Relaxed structures: Pm-3m TiIr3(110) on Fm-3m Co2FeAl(110)

1 cell of TiIr3(110) on 1 of Co2FeAl(110), with [001] along [1-10]; the film is strained by +3.9% and +3.9% in the plane and −1.7% along its normal. The learned potential PET-MAD placed the film on the substrate, for up to three pairs of terminations. DFT then relaxed up to 6 Å on each side of the interface, with the rest of the substrate held and the rest of the film rigid, and the same atoms of each slab alone.

The interface (6 Al, 12 Co, 6 Fe, 15 Ir and 5 Ti atoms), relaxed in r2SCAN+rVV10:
44
Lattice="3.9907 0 0 0 5.6437 0 0 0 38.4" pbc="T T F"
Al 1.995 0 7.372
Co 0 1.411 7.372
Fe 1.995 2.822 7.372
Co 0 4.233 7.372
Fe 0 0 9.368
Co 1.995 1.411 9.368
Al 0 2.822 9.368
Co 1.995 4.233 9.368
Al 1.995 0 11.363
Co 0 1.411 11.363
Fe 1.995 2.822 11.363
Co 0 4.233 11.363
Fe 0 0 13.342
Al 0 2.822 13.339
Co 1.996 1.41 13.378
Co 1.996 4.233 13.378
Co 3.99 1.409 15.331
Co 0 4.234 15.332
Al 1.995 0 15.382
Fe 1.995 2.822 15.401
Al 0 2.821 17.237
Fe 0 0 17.26
Co 1.996 1.307 17.52
Co 1.996 4.336 17.52
Ir 0 1.419 19.284
Ir 0 4.223 19.283
Ir 1.996 2.821 20.508
Ti 1.996 5.643 20.505
Ir 0 1.385 21.885
Ir 0 4.256 21.884
Ti 1.996 2.82 23.176
Ir 1.996 5.642 23.202
Ir 0.001 1.402 24.533
Ir 3.99 4.237 24.529
Ir 1.996 2.821 25.864
Ti 1.996 5.64 25.866
Ir 0.001 1.415 27.224
Ir 0.002 4.225 27.224
Ti 1.992 2.822 28.492
Ir 1.996 5.642 28.51
Ir 0.004 1.393 29.953
Ir 0.002 4.242 29.951
Ti 2 0 30.97
Ir 2 2.815 30.993

The strained slab of Pm-3m TiIr3(110) alone (15 Ir and 5 Ti atoms), relaxed in r2SCAN+rVV10:
20
Lattice="3.9907 0 0 0 5.6437 0 0 0 25.6" pbc="T T F"
Ir 3.99 1.32 6.978
Ir 0 4.318 6.977
Ir 1.995 2.818 8.187
Ti 1.995 5.64 8.202
Ir 0 1.434 9.52
Ir 3.99 4.202 9.519
Ti 1.995 2.818 10.867
Ir 1.995 5.64 10.867
Ir 0 1.4 12.181
Ir 3.99 4.235 12.176
Ir 1.995 2.818 13.512
Ti 1.995 5.637 13.513
Ir 0.001 1.413 14.871
Ir 0.001 4.222 14.871
Ti 1.991 2.82 16.139
Ir 1.996 5.639 16.157
Ir 0.003 1.391 17.6
Ir 0.001 4.239 17.599
Ir 1.999 2.813 18.641
Ti 1.999 5.641 18.617

The interface (6 Al, 12 Co, 6 Fe, 15 Ir and 5 Ti atoms), relaxed in r2SCAN+rVV10:
44
Lattice="3.9907 0 0 0 5.6437 0 0 0 38.4" pbc="T T F"
Al 1.995 0 7.337
Co 0 1.411 7.337
Fe 1.995 2.822 7.337
Co 0 4.233 7.337
Fe 0 0 9.332
Co 1.995 1.411 9.332
Al 0 2.822 9.332
Co 1.995 4.233 9.332
Al 1.995 0 11.327
Co 0 1.411 11.327
Fe 1.995 2.822 11.327
Co 0 4.233 11.327
Fe 0 0 13.329
Co 1.995 1.413 13.317
Al 0 2.822 13.333
Co 1.995 4.231 13.317
Al 1.995 0 15.281
Fe 1.995 2.822 15.303
Co 0 1.405 15.355
Co 0 4.239 15.355
Co 1.995 1.406 17.269
Al 0 2.822 17.349
Co 1.995 4.237 17.269
Fe 0 0 17.42
Ir 1.995 5.643 19.284
Ti 1.995 2.818 19.392
Ir 3.99 1.398 20.425
Ir 3.99 4.241 20.423
Ir 1.995 2.82 21.875
Ti 1.994 5.641 21.901
Ir 3.99 1.384 23.122
Ir 3.99 4.256 23.122
Ti 1.995 2.818 24.487
Ir 1.994 5.642 24.485
Ir 3.99 1.402 25.825
Ir 3.989 4.237 25.82
Ir 1.997 2.821 27.149
Ti 1.995 0.002 27.178
Ir 3.986 1.425 28.489
Ir 0 4.22 28.49
Ti 2 2.832 29.85
Ir 1.998 0.004 29.863
Ir 0.005 1.485 31.039
Ir 0.001 4.174 31.042

The strained slab of Pm-3m TiIr3(110) alone (15 Ir and 5 Ti atoms), relaxed in r2SCAN+rVV10:
20
Lattice="3.9907 0 0 0 5.6437 0 0 0 25.6" pbc="T T F"
Ti 1.993 2.818 6.973
Ir 1.992 5.638 6.99
Ir 3.987 1.411 8.023
Ir 3.988 4.221 8.022
Ir 1.992 2.815 9.424
Ti 1.993 5.639 9.475
Ir 3.988 1.392 10.736
Ir 3.988 4.24 10.736
Ti 1.992 2.814 12.087
Ir 1.992 5.639 12.085
Ir 3.988 1.399 13.425
Ir 3.987 4.233 13.42
Ir 1.994 2.817 14.749
Ti 1.993 5.642 14.778
Ir 3.984 1.421 16.089
Ir 3.988 4.216 16.09
Ti 1.997 2.829 17.45
Ir 1.995 0 17.463
Ir 0.002 1.482 18.639
Ir 3.989 4.17 18.642
